Relaxed surfaces of Mg7Pd2Ga2 (C2/m)

Miller indices refer to the conventional cell with roughly a = 8.2 Å, b = 4.6 Å, c = 10.9 Å, beta = 104.4°. A slab's termination, or an adsorbate's site, needn't be the most stable one. Unless it was free, the lattice is the bulk crystal's, which may come from another functional.

A (001) slab (4 Ga, 14 Mg and 4 Pd atoms), relaxed in r2SCAN with the first 10 atoms held:
22
Lattice="4.6834 0 0 -0.0872 8.0608 0 0 0 24.9048" pbc="T T F"
Mg -0.012 2.677 11.228
Mg 2.286 6.708 11.228
Pd 2.326 1.344 11.969
Pd 4.624 5.374 11.969
Mg 0 0 12.919
Mg 2.298 4.03 12.919
Pd -0.028 2.686 13.87
Pd 2.27 6.717 13.87
Mg 2.31 1.353 14.61
Mg 4.608 5.384 14.61
Mg -0.038 7.922 7.387
Mg 2.313 5.937 7.603
Mg 0.029 2.864 8.031
Mg 2.383 1.094 9.148
Mg -0.024 5.466 9.401
Ga 2.335 3.873 9.689
Ga 0.046 0.034 10.227
Ga 4.562 8.05 15.7
Ga 2.253 4.216 16.282
Mg 4.609 2.602 16.514
Mg 2.225 7.009 16.566
Mg 4.575 5.389 17.624
